Relaxed point defects in SnSi2Ge7 (P21)

Each is one defect in a periodic cell, named by the atoms that it adds and removes. Nearby atoms may have rearranged, and its site needn't be the most stable one. Unless it was free, the lattice is the bulk crystal's, which may come from another functional.

One Sn vacancy (Ge42Si12Sn5, charge -2, atomic moments summing to 1.2 μB), loosely relaxed in r2SCAN:
59
Lattice="-6.9544 -6.6392 -0.002 3.4732 -6.6392 -10.0424 3.4812 -6.6392 10.0444" pbc="T T T"
Ge -2.386 -13.966 -8.103
Si 2.243 -6.647 -8.024
Ge -1.16 -13.281 -6.023
Ge 1.175 -9.965 -5.999
Ge 1.223 -7.482 -6.012
Ge -1.127 -10.816 -5.899
Ge -2.342 -7.548 -4.126
Ge 2.195 -13.283 -3.965
Ge -4.599 -10.816 -4.014
Ge 2.318 -10.796 -3.985
Ge 2.461 -6.661 -4.004
Ge -2.25 -10.013 -3.863
Ge 4.633 -9.89 -3.945
Ge -2.097 -14.039 -3.82
Si 1.118 -9.988 -2.051
Si 1.226 -3.341 -2.052
Si 1.175 -16.521 -2.045
Ge 0.787 -14.067 -1.989
Ge -5.645 -7.563 -1.998
Ge 1.343 -7.573 -1.998
Sn -1.125 -6.65 -1.974
Ge -1.111 -17.317 -1.942
Ge -1.073 -11.142 -1.94
Ge -1.104 -4.006 -1.939
Ge -4.513 -10.874 -0.179
Ge 2.389 -10.861 -0.194
Ge -2.19 -14.134 -0.081
Si 2.217 -13.286 -0.09
Si -2.253 -10.015 -0.099
Si 2.462 -6.661 -0.062
Si 4.617 -9.935 -0.004
Si -4.602 -6.645 -0.015
Si -2.347 -3.323 0.003
Ge 4.477 -14.183 0.13
Ge -2.383 -7.592 0.146
Sn 1.15 -9.959 1.946
Ge 1.167 -7.319 1.9
Sn 1.168 -3.325 1.947
Sn 1.164 -16.592 1.971
Ge 1.12 -13.95 1.951
Si -1.206 -13.291 1.99
Ge -1.323 -10.873 1.955
Ge 5.639 -10.863 1.975
Si -1.173 -6.655 2.005
Ge -1.307 -4.237 1.976
Ge -2.335 -14.13 3.983
Ge 2.359 -13.282 3.993
Ge -2.295 -9.956 4.022
Ge 4.648 -9.971 4.048
Ge -2.3 -7.468 3.986
Ge 2.299 -6.623 3.973
Ge -4.604 -10.794 4.145
Ge 2.343 -10.819 4.13
Ge 1.048 -7.49 5.932
Ge -1.145 -13.284 5.983
Ge -1.184 -10.794 6.055
Ge 1.143 -9.952 6.086
Sn 2.32 -6.654 8.071
Ge -1.096 -10.857 9.853

One Sn vacancy (Ge42Si12Sn5, charge -4), loosely relaxed in r2SCAN:
59
Lattice="-6.9544 -6.6392 -0.002 3.4732 -6.6392 -10.0424 3.4812 -6.6392 10.0444" pbc="T T T"
Ge -2.368 -13.965 -8.12
Si 2.254 -6.667 -8.027
Ge -1.206 -13.304 -6.028
Ge 1.176 -9.973 -5.997
Ge 1.207 -7.484 -6.014
Ge -1.128 -10.829 -5.911
Ge -2.34 -7.55 -4.125
Ge -4.604 -10.841 -4.005
Ge 2.345 -10.798 -3.988
Ge 2.476 -6.7 -4.031
Ge 2.197 -13.293 -3.948
Ge -2.249 -10.025 -3.864
Ge 4.635 -9.83 -3.929
Ge -2.042 -13.943 -3.754
Si 1.167 -16.484 -2.032
Ge 0.735 -13.996 -1.974
Si 1.146 -9.994 -2.048
Ge -5.648 -7.566 -2.007
Ge 1.359 -7.57 -1.995
Sn -1.11 -6.648 -1.981
Si 1.233 -3.348 -2.043
Ge -1.116 -17.306 -1.925
Ge -1.048 -11.138 -1.94
Ge -1.098 -4.009 -1.941
Ge -2.142 -14.07 -0.188
Ge -4.516 -10.899 -0.165
Ge 2.414 -10.875 -0.187
Si 2.229 -13.308 -0.097
Si -2.251 -10.033 -0.091
Si 4.615 -9.894 0.011
Si -4.602 -6.654 -0.036
Si 2.468 -6.7 -0.026
Si -2.347 -3.327 0
Ge 4.489 -14.183 0.142
Ge -2.379 -7.599 0.127
Ge 1.085 -13.941 1.937
Sn 1.151 -9.968 1.946
Ge 1.137 -7.317 1.901
Sn 1.149 -16.591 1.971
Si -1.251 -13.317 1.961
Ge -1.328 -10.886 1.971
Ge 5.629 -10.88 1.967
Si -1.201 -6.665 2.016
Ge -1.305 -4.24 1.973
Sn 1.178 -3.329 1.958
Ge -2.311 -14.129 3.973
Ge 2.338 -13.296 3.965
Ge -2.307 -9.946 4.029
Ge -2.329 -7.45 3.993
Ge 2.31 -6.638 3.971
Ge 2.348 -10.827 4.134
Ge 4.66 -9.98 4.052
Ge -4.613 -10.798 4.175
Ge 1.05 -7.488 5.913
Ge -1.147 -13.285 5.983
Ge -1.196 -10.785 6.072
Ge 1.142 -9.953 6.085
Sn 2.312 -6.648 8.064
Ge -1.101 -10.859 9.845

One Sn vacancy (Ge42Si12Sn5, charge -1, atomic moments summing to 0.6 μB), loosely relaxed in r2SCAN:
59
Lattice="-6.9544 -6.6392 -0.002 3.4732 -6.6392 -10.0424 3.4812 -6.6392 10.0444" pbc="T T T"
Ge -2.408 -13.971 -8.1
Si 2.227 -6.633 -8.023
Ge -1.13 -13.265 -6.014
Ge 1.18 -9.961 -6.011
Ge 1.25 -7.485 -6.007
Ge -1.124 -10.807 -5.895
Ge -2.344 -7.545 -4.136
Ge 2.222 -13.275 -3.985
Ge -4.597 -10.803 -3.997
Ge 2.309 -10.788 -3.985
Ge 2.477 -6.639 -3.957
Ge -2.087 -14.093 -3.861
Ge -2.246 -10.004 -3.87
Ge 4.645 -9.925 -3.942
Si 1.17 -16.531 -2.065
Ge 0.794 -14.081 -2.055
Si 1.109 -9.984 -2.059
Ge -5.648 -7.561 -1.983
Ge 1.337 -7.573 -1.986
Sn -1.13 -6.647 -1.98
Si 1.225 -3.337 -2.041
Ge -1.11 -17.331 -1.926
Ge -1.076 -11.159 -1.938
Ge -1.104 -4.006 -1.942
Ge -4.51 -10.872 -0.171
Ge 2.376 -10.855 -0.19
Ge -2.212 -14.138 -0.078
Si 2.177 -13.269 -0.088
Si -2.25 -10.015 -0.104
Si 4.611 -9.933 -0.006
Si 2.448 -6.655 -0.042
Si -4.602 -6.638 0.005
Si -2.349 -3.321 -0.009
Ge 4.442 -14.186 0.115
Ge -2.382 -7.591 0.136
Ge 1.162 -7.318 1.913
Sn 1.165 -3.326 1.946
Sn 1.16 -16.596 1.966
Ge 1.121 -13.96 1.952
Si -1.204 -13.289 2.004
Ge -1.32 -10.876 1.952
Ge 5.633 -10.855 1.983
Sn 1.148 -9.957 1.95
Si -1.17 -6.649 1.993
Ge -1.311 -4.234 1.967
Ge -2.333 -14.131 3.989
Ge 2.381 -13.274 4.007
Ge -2.289 -9.958 4.012
Ge -2.282 -7.471 3.968
Ge 2.302 -6.624 3.985
Ge -4.595 -10.794 4.135
Ge 2.343 -10.818 4.134
Ge 4.646 -9.967 4.051
Ge 1.065 -7.498 5.938
Ge -1.144 -13.283 5.997
Ge -1.181 -10.798 6.045
Ge 1.144 -9.956 6.084
Sn 2.318 -6.661 8.084
Ge -1.099 -10.849 9.854

One Sn vacancy (Ge42Si12Sn5, charge -3, atomic moments summing to 0.6 μB), loosely relaxed in r2SCAN:
59
Lattice="-6.9544 -6.6392 -0.002 3.4732 -6.6392 -10.0424 3.4812 -6.6392 10.0444" pbc="T T T"
Ge -2.363 -13.961 -8.07
Si 2.267 -6.656 -8.01
Ge -1.164 -13.29 -5.98
Ge 1.178 -9.967 -5.993
Ge 1.187 -7.48 -6.02
Ge -1.124 -10.821 -5.9
Ge -2.349 -7.552 -4.133
Ge -4.603 -10.827 -4.016
Ge 2.34 -10.812 -3.989
Ge 2.434 -6.681 -4.036
Ge 2.223 -13.302 -3.939
Ge -2.252 -10.02 -3.86
Ge 4.629 -9.868 -3.947
Ge -2.138 -14.006 -3.763
Si 1.139 -9.99 -2.054
Si 1.227 -3.341 -2.053
Si 1.183 -16.486 -2.036
Ge 0.763 -14.01 -1.966
Ge -5.642 -7.56 -1.999
Ge 1.33 -7.569 -2.005
Sn -1.137 -6.658 -1.974
Ge -1.1 -17.298 -1.945
Ge -1.044 -11.129 -1.943
Ge -1.101 -4.012 -1.94
Ge -4.514 -10.879 -0.176
Ge 2.408 -10.879 -0.197
Ge -2.237 -14.119 -0.119
Si 2.267 -13.311 -0.108
Si -2.252 -10.023 -0.104
Si 4.612 -9.925 -0.006
Si 2.424 -6.671 -0.044
Si -4.605 -6.647 -0.008
Si -2.342 -3.324 0.005
Ge -2.393 -7.597 0.15
Ge 4.516 -14.18 0.15
Ge 1.112 -13.95 1.916
Si -1.207 -13.298 1.941
Sn 1.157 -9.96 1.936
Ge 1.13 -7.317 1.908
Sn 1.166 -16.595 1.967
Ge -1.317 -10.876 1.954
Ge 5.642 -10.867 1.969
Si -1.204 -6.662 2.027
Ge -1.305 -4.24 1.979
Sn 1.172 -3.323 1.954
Ge -2.319 -14.128 3.949
Ge 2.329 -13.29 3.964
Ge -2.292 -9.96 4.028
Ge 4.65 -9.973 4.044
Ge -2.311 -7.468 4.019
Ge 2.316 -6.632 3.959
Ge 2.344 -10.824 4.127
Ge -4.6 -10.798 4.152
Ge 1.071 -7.482 5.916
Ge -1.146 -13.284 5.971
Ge -1.185 -10.791 6.071
Ge 1.146 -9.948 6.083
Sn 2.326 -6.643 8.069
Ge -1.092 -10.859 9.843

One Ge vacancy (Ge41Si12Sn6, charge -2, atomic moments summing to 1.2 μB), loosely relaxed in r2SCAN:
59
Lattice="-6.9544 -6.6392 -0.002 3.4732 -6.6392 -10.0424 3.4812 -6.6392 10.0444" pbc="T T T"
Ge -2.344 -13.961 -8.046
Si 2.284 -6.663 -7.995
Sn -2.064 -10.103 -7.671
Ge -1.165 -12.839 -6.093
Ge 0.747 -10.021 -5.998
Ge 1.157 -7.531 -6.04
Ge -2.094 -10.065 -4.306
Ge -2.312 -14.102 -4.238
Ge -2.335 -7.569 -4.157
Ge 2.278 -13.283 -4.07
Ge 2.217 -10.792 -4.072
Ge 2.33 -6.652 -4.056
Ge -4.536 -10.803 -4.036
Ge 4.58 -9.927 -3.986
Si 1.246 -3.336 -2.069
Ge -1.127 -17.279 -1.953
Si 1.204 -16.611 -1.997
Ge 1.303 -14.195 -1.993
Sn -1.168 -13.281 -2.011
Ge -1.12 -10.639 -2.018
Si 1.216 -9.987 -2.029
Ge -5.633 -7.56 -1.999
Ge 1.315 -7.565 -1.997
Sn -1.162 -6.662 -1.989
Ge -1.094 -4.02 -1.948
Ge 2.367 -17.509 -0.067
Ge -4.581 -10.869 -0.149
Ge 2.422 -10.89 -0.134
Si 2.324 -13.315 0.007
Si -2.341 -9.983 -0.017
Si 4.671 -9.978 0.045
Si -4.634 -6.657 -0.001
Si 2.338 -6.653 -0.018
Si -2.335 -3.351 0.016
Ge -2.382 -14.193 0.149
Ge 4.558 -14.2 0.163
Ge -2.406 -7.561 0.158
Ge 1.083 -7.307 1.928
Ge -1.187 -17.517 2.016
Ge 1.124 -14.072 1.955
Si -1.168 -13.313 2.033
Ge -1.313 -10.897 1.98
Sn 1.143 -9.946 1.968
Sn 1.091 -3.308 1.99
Si -1.243 -6.652 2.063
Ge -1.401 -4.231 2.059
Ge -2.308 -14.132 3.996
Ge 2.338 -13.242 3.954
Ge 4.673 -9.979 4.041
Ge -2.318 -9.944 4.04
Ge -2.447 -7.465 4.003
Ge 2.323 -6.638 3.956
Ge -4.612 -10.82 4.131
Ge 2.361 -10.799 4.126
Ge 1.107 -7.488 5.912
Ge -1.13 -13.297 5.992
Ge -1.165 -10.814 6.053
Ge 1.159 -9.949 6.082
Sn 2.335 -6.64 8.074

One Ge vacancy (Ge41Si12Sn6, charge -4), loosely relaxed in r2SCAN:
59
Lattice="-6.9544 -6.6392 -0.002 3.4732 -6.6392 -10.0424 3.4812 -6.6392 10.0444" pbc="T T T"
Ge -2.362 -13.961 -8.065
Si 2.269 -6.65 -8.003
Sn -2.036 -10.13 -7.643
Ge -1.191 -12.834 -6.099
Ge 1.158 -7.561 -6.059
Ge 0.654 -10.074 -5.998
Ge -2.04 -10.166 -4.321
Ge -2.332 -14.091 -4.227
Ge -2.329 -7.625 -4.184
Ge 2.275 -13.252 -4.072
Ge 2.227 -10.746 -4.107
Ge 2.303 -6.646 -4.069
Ge -4.524 -10.791 -4.004
Ge 4.598 -9.925 -3.951
Si 1.231 -3.35 -2.066
Si 1.242 -16.617 -1.964
Ge 1.306 -14.191 -1.996
Sn -1.167 -13.266 -2.007
Ge -1.134 -10.615 -1.994
Si 1.203 -9.987 -2.046
Ge -5.636 -7.566 -2.014
Ge 1.306 -7.562 -2.001
Sn -1.174 -6.665 -2.015
Ge -1.09 -17.261 -1.933
Ge -1.106 -4.018 -1.931
Ge 2.409 -10.871 -0.164
Ge -4.557 -10.861 -0.141
Ge 2.367 -17.51 -0.04
Si 2.316 -13.294 -0.003
Si -2.309 -9.988 -0.001
Si -4.641 -6.665 -0.008
Si 2.332 -6.651 -0.018
Si -2.344 -3.356 0.016
Ge -2.387 -14.192 0.15
Si 4.659 -9.983 0.055
Ge -2.404 -7.557 0.148
Ge 4.552 -14.194 0.151
Ge 1.115 -14.083 1.931
Ge 1.079 -7.316 1.931
Ge -1.177 -17.499 2.003
Si -1.17 -13.303 2.028
Ge -1.318 -10.886 2.009
Sn 1.152 -9.958 1.973
Sn 1.105 -3.317 1.99
Si -1.24 -6.626 2.05
Ge -1.394 -4.195 2.076
Ge 2.335 -13.262 3.932
Ge -2.301 -14.146 3.99
Ge 4.687 -9.998 4.049
Ge -2.442 -7.437 3.996
Ge 2.333 -6.632 3.954
Ge -4.604 -10.81 4.149
Ge 2.371 -10.809 4.133
Ge -2.315 -9.929 4.066
Ge 1.096 -7.485 5.9
Ge -1.111 -13.302 5.983
Ge -1.168 -10.808 6.074
Ge 1.158 -9.949 6.083
Sn 2.334 -6.63 8.061

One Ge vacancy (Ge41Si12Sn6, charge -1, atomic moments summing to 0.6 μB), loosely relaxed in r2SCAN:
59
Lattice="-6.9544 -6.6392 -0.002 3.4732 -6.6392 -10.0424 3.4812 -6.6392 10.0444" pbc="T T T"
Ge -2.34 -13.958 -8.032
Si 2.289 -6.661 -7.982
Sn -2.087 -10.084 -7.622
Ge -1.137 -12.835 -6.072
Ge 0.788 -10.015 -6.056
Ge 1.158 -7.524 -6.035
Ge -2.187 -10.038 -4.361
Ge -2.314 -14.108 -4.244
Ge -2.348 -7.554 -4.153
Ge 2.286 -13.296 -4.067
Ge 2.208 -10.813 -4.083
Ge -4.585 -10.806 -4.033
Ge 4.567 -9.931 -4.009
Ge 2.335 -6.654 -4.047
Ge -1.102 -10.658 -2.073
Si 1.23 -3.324 -2.054
Ge -1.145 -17.285 -1.956
Si 1.183 -16.605 -1.975
Ge 1.308 -14.194 -1.988
Sn -1.161 -13.291 -2.015
Si 1.225 -9.988 -2.046
Ge 1.321 -7.569 -1.994
Ge -5.634 -7.548 -1.987
Sn -1.154 -6.67 -1.983
Ge -1.101 -4.026 -1.964
Ge -4.576 -10.871 -0.158
Ge 2.429 -10.902 -0.127
Si -2.341 -9.983 -0.055
Ge 2.381 -17.512 -0.026
Si 2.335 -13.328 0.02
Si 4.676 -9.967 0.042
Si -4.622 -6.655 0.016
Si 2.341 -6.652 -0.015
Si -2.325 -3.347 0.01
Ge -2.378 -14.185 0.149
Ge 4.57 -14.201 0.167
Ge -2.399 -7.565 0.161
Ge 1.093 -7.311 1.929
Ge -1.2 -17.52 2.042
Ge 1.13 -14.065 1.979
Si -1.166 -13.314 2.042
Ge -1.306 -10.898 1.959
Sn 1.139 -9.943 1.957
Ge -1.361 -4.242 2.031
Sn 1.118 -3.303 1.985
Si -1.226 -6.662 2.062
Ge -2.316 -14.124 4.001
Ge 2.344 -13.229 3.973
Ge -2.317 -9.952 4.036
Ge 4.64 -9.968 4.044
Ge -2.433 -7.48 3.997
Ge 2.321 -6.638 3.958
Ge -4.606 -10.826 4.127
Ge 2.338 -10.792 4.122
Ge 1.115 -7.488 5.915
Ge -1.138 -13.292 5.998
Ge -1.169 -10.816 6.072
Ge 1.147 -9.945 6.079
Sn 2.336 -6.64 8.079

One Ge vacancy (Ge41Si12Sn6, charge -3, atomic moments summing to 0.6 μB), loosely relaxed in r2SCAN:
59
Lattice="-6.9544 -6.6392 -0.002 3.4732 -6.6392 -10.0424 3.4812 -6.6392 10.0444" pbc="T T T"
Ge -2.346 -13.952 -8.054
Si 2.282 -6.655 -7.994
Sn -2.019 -10.101 -7.667
Ge -1.171 -12.828 -6.069
Ge 0.677 -10.037 -6.073
Ge 1.157 -7.538 -6.054
Ge -2.062 -10.175 -4.336
Ge -2.331 -14.091 -4.224
Ge -2.333 -7.633 -4.176
Ge 2.276 -13.267 -4.073
Ge 2.175 -10.772 -4.105
Ge -4.537 -10.792 -3.997
Ge 4.556 -9.924 -3.987
Ge 2.308 -6.645 -4.049
Si 1.23 -3.345 -2.058
Si 1.209 -16.609 -1.984
Ge 1.308 -14.19 -1.994
Sn -1.165 -13.275 -1.997
Ge -1.131 -10.63 -1.984
Si 1.2 -9.984 -2.038
Ge -5.633 -7.561 -2.011
Ge 1.307 -7.563 -1.993
Sn -1.172 -6.67 -2.014
Ge -1.104 -4.024 -1.95
Ge -1.129 -17.269 -1.95
Ge -4.565 -10.862 -0.137
Ge 2.426 -10.88 -0.147
Ge 2.363 -17.509 -0.048
Si 2.329 -13.301 0.002
Si -2.319 -9.984 -0.001
Si -4.635 -6.664 -0.002
Si 2.335 -6.651 -0.012
Si -2.336 -3.351 -0.008
Ge 4.567 -14.194 0.148
Si 4.681 -9.976 0.06
Ge -2.4 -7.556 0.147
Ge -2.384 -14.192 0.155
Ge 1.131 -14.068 1.945
Ge 1.082 -7.318 1.931
Ge -1.171 -17.509 2.038
Si -1.164 -13.308 2.038
Ge -1.315 -10.888 2.008
Sn 1.148 -9.955 1.967
Si -1.234 -6.634 2.049
Ge -1.381 -4.205 2.044
Sn 1.112 -3.306 1.99
Ge -2.301 -14.139 3.996
Ge 2.334 -13.249 3.958
Ge -2.434 -7.45 3.99
Ge 2.332 -6.641 3.953
Ge -4.615 -10.824 4.144
Ge 2.363 -10.8 4.129
Ge 4.678 -9.987 4.059
Ge -2.325 -9.939 4.064
Ge 1.102 -7.486 5.902
Ge -1.108 -13.302 5.988
Ge -1.169 -10.814 6.073
Ge 1.154 -9.946 6.078
Sn 2.339 -6.633 8.059

One Si vacancy (Ge42Si11Sn6, charge -2), loosely relaxed in r2SCAN:
59
Lattice="-6.9544 -6.6392 -0.002 3.4732 -6.6392 -10.0424 3.4812 -6.6392 10.0444" pbc="T T T"
Ge -2.448 -13.952 -8.099
Si 2.212 -6.633 -8
Ge -1.148 -13.279 -6.115
Ge 1.23 -9.977 -6.106
Ge 1.139 -7.498 -6.019
Ge -1.081 -10.81 -5.906
Ge 2.331 -13.289 -4.288
Ge -2.352 -14.137 -4.128
Ge 2.308 -10.804 -4.053
Ge -4.64 -10.804 -3.997
Ge 4.64 -9.964 -3.983
Ge -2.315 -9.949 -3.957
Ge -2.332 -7.478 -4.02
Ge 2.298 -6.644 -4.025
Ge 1.324 -14.174 -2.12
Si 1.216 -16.595 -2.046
Sn -1.133 -13.26 -1.974
Si 1.221 -9.983 -2.046
Ge -5.628 -7.561 -1.973
Si 1.214 -3.343 -2.014
Ge -1.104 -17.281 -1.941
Ge -1.113 -10.612 -1.911
Ge 1.328 -7.562 -1.927
Ge -1.109 -4.01 -1.89
Sn -1.144 -6.659 -1.719
Si 2.346 -13.282 -0.076
Ge -4.564 -10.897 -0.121
Ge 2.383 -10.866 -0.14
Si 4.615 -9.965 0.007
Si -4.604 -6.65 0.042
Ge 4.544 -14.205 0.143
Si -2.365 -9.954 0.061
Si 2.334 -6.683 0.09
Si -2.275 -3.35 0.11
Ge -2.377 -14.187 0.163
Ge -2.391 -7.549 0.579
Ge 1.137 -13.97 1.924
Ge 0.731 -7.136 1.919
Sn 1.17 -16.605 1.971
Si -1.164 -13.312 2.044
Ge -1.259 -10.913 1.986
Ge 5.642 -10.863 1.99
Sn 1.153 -9.801 1.954
Ge -1.291 -4.637 1.986
Sn 1.031 -3.328 1.97
Ge -2.306 -7.476 3.539
Ge 2.326 -6.671 3.845
Ge -2.294 -14.121 4.008
Ge 2.331 -13.26 4.009
Ge 4.638 -9.959 4.049
Ge -2.323 -9.945 3.993
Ge -4.597 -10.843 4.091
Ge 2.333 -10.8 4.1
Ge 1.153 -7.505 5.84
Ge -1.141 -13.274 6.023
Ge -1.163 -10.783 6.017
Ge 1.174 -9.968 6.091
Sn 2.327 -6.642 8.062
Ge -1.036 -10.858 9.879

One Si vacancy (Ge42Si11Sn6, charge -4), loosely relaxed in r2SCAN:
59
Lattice="-6.9544 -6.6392 -0.002 3.4732 -6.6392 -10.0424 3.4812 -6.6392 10.0444" pbc="T T T"
Ge -2.36 -13.958 -8.12
Si 2.278 -6.636 -8.003
Ge -1.035 -13.324 -6.128
Ge 1.248 -10.008 -6.094
Ge 1.173 -7.512 -6.038
Ge -1.075 -10.841 -5.914
Ge -2.305 -14.133 -4.167
Ge 2.202 -13.31 -4.107
Ge -2.337 -7.491 -4.063
Ge -4.643 -10.807 -4.004
Ge 2.31 -10.819 -4.008
Ge -2.303 -9.966 -3.972
Ge 4.636 -9.962 -3.971
Ge 2.328 -6.655 -4.038
Si 1.211 -9.958 -2.053
Si 1.232 -16.613 -2.026
Ge 1.359 -14.197 -1.954
Sn -1.118 -13.293 -1.971
Ge -5.648 -7.552 -1.986
Ge 1.303 -7.536 -1.974
Si 1.202 -3.341 -2.025
Ge -1.097 -17.285 -1.933
Ge -1.11 -10.651 -1.922
Ge -1.125 -4.008 -1.919
Sn -1.199 -6.67 -1.807
Ge -4.561 -10.896 -0.141
Ge 2.366 -10.859 -0.134
Si 2.346 -13.284 0.039
Si 4.609 -9.966 0.01
Si -2.365 -9.926 0.001
Si -4.541 -6.699 -0.019
Ge -2.411 -14.181 0.145
Si 2.282 -6.684 0.062
Si -2.266 -3.363 0.1
Ge 4.566 -14.206 0.17
Ge -2.281 -7.512 0.524
Ge 0.653 -7.115 1.883
Sn 1.183 -16.614 1.969
Ge 1.11 -13.971 1.985
Si -1.21 -13.296 2.042
Ge -1.325 -10.885 1.97
Ge 5.649 -10.862 1.989
Sn 1.108 -9.806 1.955
Ge -1.281 -4.665 1.983
Sn 1.056 -3.331 1.963
Ge -2.072 -7.348 3.619
Ge 2.236 -6.654 3.837
Ge -2.359 -14.111 3.999
Ge 2.34 -13.268 4.01
Ge 4.631 -9.956 4.043
Ge -2.329 -9.872 4.006
Ge -4.595 -10.826 4.101
Ge 2.316 -10.794 4.104
Ge 1.072 -7.465 5.867
Ge -1.165 -13.288 5.992
Ge -1.183 -10.795 6
Ge 1.145 -9.938 6.089
Sn 2.31 -6.652 8.043
Ge -1.028 -10.898 9.876

One Si vacancy (Ge42Si11Sn6, charge -1, atomic moments summing to 0.6 μB), loosely relaxed in r2SCAN:
59
Lattice="-6.9544 -6.6392 -0.002 3.4732 -6.6392 -10.0424 3.4812 -6.6392 10.0444" pbc="T T T"
Ge -2.415 -13.956 -8.101
Si 2.235 -6.631 -8.003
Ge -1.122 -13.274 -6.115
Ge 1.246 -9.984 -6.111
Ge 1.147 -7.504 -6.033
Ge -1.074 -10.811 -5.914
Ge 2.324 -13.284 -4.231
Ge -2.337 -14.141 -4.128
Ge -2.349 -7.484 -4.055
Ge -4.637 -10.805 -4.009
Ge 2.308 -10.804 -4.049
Ge 4.642 -9.963 -3.971
Ge -2.309 -9.95 -3.965
Ge 2.308 -6.64 -4.05
Ge 1.309 -14.179 -2.084
Si 1.221 -16.597 -2.038
Sn -1.154 -13.258 -1.961
Si 1.22 -9.979 -2.048
Ge -5.61 -7.562 -1.968
Ge 1.319 -7.562 -1.964
Si 1.222 -3.338 -2.028
Ge -1.104 -17.28 -1.931
Ge -1.117 -10.615 -1.916
Ge -1.108 -4.007 -1.896
Sn -1.154 -6.651 -1.774
Si 2.344 -13.282 -0.059
Ge -4.572 -10.873 -0.124
Ge 2.38 -10.865 -0.146
Si 4.61 -9.966 0.016
Si 2.294 -6.652 0.048
Si -4.571 -6.643 0.041
Si -2.354 -9.945 0.058
Si -2.258 -3.354 0.114
Ge -2.42 -14.192 0.173
Ge 4.55 -14.208 0.153
Ge -2.331 -7.54 0.544
Ge 1.117 -13.974 1.926
Ge 0.748 -7.176 1.913
Sn 1.173 -16.606 1.97
Si -1.194 -13.313 2.042
Ge -1.278 -10.92 1.986
Ge 5.647 -10.863 1.99
Sn 1.143 -9.833 1.958
Ge -1.301 -4.679 1.987
Sn 1.019 -3.326 1.97
Ge -2.255 -7.472 3.585
Ge 2.282 -6.642 3.877
Ge -2.331 -14.126 4.001
Ge 2.331 -13.262 3.993
Ge 4.639 -9.96 4.042
Ge -2.317 -9.942 3.996
Ge -4.61 -10.822 4.093
Ge 2.335 -10.801 4.107
Ge 1.147 -7.504 5.877
Ge -1.164 -13.271 6.015
Ge -1.168 -10.785 6.022
Ge 1.172 -9.966 6.09
Sn 2.342 -6.637 8.085
Ge -1.027 -10.858 9.886

One Si vacancy (Ge42Si11Sn6, charge -3, atomic moments summing to 0.6 μB), loosely relaxed in r2SCAN:
59
Lattice="-6.9544 -6.6392 -0.002 3.4732 -6.6392 -10.0424 3.4812 -6.6392 10.0444" pbc="T T T"
Ge -2.4 -13.952 -8.105
Si 2.245 -6.642 -7.999
Ge -1.095 -13.303 -6.11
Ge 1.239 -9.989 -6.098
Ge 1.152 -7.503 -6.024
Ge -1.078 -10.826 -5.906
Ge 2.276 -13.296 -4.201
Ge -2.338 -14.131 -4.143
Ge -4.642 -10.806 -4
Ge 2.307 -10.808 -4.029
Ge -2.309 -9.955 -3.963
Ge 4.638 -9.96 -3.983
Ge -2.33 -7.483 -4.046
Ge 2.305 -6.651 -4.023
Si 1.224 -16.607 -2.04
Ge 1.344 -14.187 -2.047
Sn -1.121 -13.279 -1.976
Si 1.217 -9.972 -2.047
Ge -5.642 -7.556 -1.977
Si 1.21 -3.34 -2.019
Ge -1.103 -17.283 -1.943
Ge -1.111 -10.633 -1.915
Ge 1.307 -7.55 -1.945
Ge -1.115 -4.008 -1.902
Sn -1.178 -6.661 -1.768
Ge -4.563 -10.899 -0.13
Ge 2.375 -10.864 -0.135
Si 2.347 -13.284 -0.028
Si 4.614 -9.966 0.006
Si -2.366 -9.945 0.03
Si -4.577 -6.672 0.011
Si 2.314 -6.686 0.077
Si -2.27 -3.357 0.106
Ge -2.388 -14.183 0.153
Ge 4.554 -14.208 0.155
Ge -2.344 -7.535 0.526
Ge 1.122 -13.965 1.947
Ge 0.714 -7.131 1.903
Sn 1.177 -16.607 1.971
Si -1.188 -13.3 2.045
Ge -1.292 -10.894 1.982
Ge 5.645 -10.868 1.989
Sn 1.134 -9.802 1.954
Ge -1.287 -4.639 1.988
Sn 1.042 -3.326 1.968
Ge -2.199 -7.415 3.574
Ge 2.283 -6.667 3.848
Ge -2.325 -14.112 4.009
Ge 2.333 -13.263 4.003
Ge 4.634 -9.956 4.045
Ge -2.33 -9.909 4.005
Ge -4.594 -10.84 4.094
Ge 2.324 -10.797 4.1
Ge 1.114 -7.489 5.858
Ge -1.148 -13.283 6.013
Ge -1.17 -10.793 6.008
Ge 1.164 -9.957 6.092
Sn 2.316 -6.647 8.054
Ge -1.033 -10.876 9.876
